Relaxed point defects in Y4Mg3Si2 (P2/m)

Each is one defect in a periodic cell, named by the atoms that it adds and removes. Nearby atoms may have rearranged, and its site needn't be the most stable one. Unless it was free, the lattice is the bulk crystal's, which may come from another functional.

One interstitial N atom (Mg18NSi12Y24), relaxed in r2SCAN with the lattice free:
55
Lattice="-4.6522 0 -7.5063 0 -12.4055 0 -14.5191 0 -0.1534" pbc="T T T"
Si -18.352 -10.307 -6.791
Si -18.336 -6.204 -6.812
Si -11.073 -6.204 -6.752
Si -18.352 -2.101 -6.791
Si -11.081 -10.348 -6.748
Si -11.081 -2.061 -6.748
Y -13.297 -0.002 -6.324
Y -13.139 -8.263 -6.179
Y -13.139 -4.146 -6.179
Y -5.88 -8.273 -6.091
Y -5.88 -4.135 -6.091
Y -5.869 -0.002 -6.099
Y -16.721 -0.002 -5.666
Y -16.769 -8.26 -5.57
Y -16.769 -4.149 -5.57
Y -9.509 -8.281 -5.523
Y -9.509 -4.128 -5.523
Y -9.549 -0.002 -5.487
Mg -14.805 -10.337 -3.858
Mg -11.612 -10.337 -3.884
Mg -14.825 -6.204 -3.86
Mg -11.592 -6.204 -3.882
Mg -14.805 -2.072 -3.858
Mg -11.612 -2.072 -3.884
Mg -7.571 -10.344 -3.8
Mg -4.327 -10.344 -3.789
Mg -7.569 -6.204 -3.808
Mg -4.329 -6.204 -3.781
Mg -7.571 -2.064 -3.8
Mg -4.327 -2.064 -3.789
Y -9.649 -8.26 -2.172
Y -9.649 -4.149 -2.172
Y -2.389 -8.281 -2.065
Y -2.389 -4.128 -2.065
Y -9.696 -0.002 -2.076
Y -2.349 -0.002 -2.102
Y -13.278 -8.263 -1.563
Y -13.278 -4.146 -1.563
Y -6.018 -8.273 -1.497
Y -6.018 -4.135 -1.497
Y -6.029 -0.002 -1.49
Y -13.12 -0.002 -1.418
Si -8.065 -10.307 -0.951
Si -8.065 -2.101 -0.951
Si -8.081 -6.204 -0.93
Si -0.817 -10.348 -0.841
Si -0.825 -6.204 -0.836
Si -0.817 -2.061 -0.841
Mg -10.882 -10.298 -0.118
Mg -10.882 -6.204 -0.118
Mg -10.882 -2.111 -0.118
N -10.882 -0.002 -0.118
Mg -3.623 -10.37 -0.041
Mg -3.623 -6.204 -0.041
Mg -3.623 -2.038 -0.041
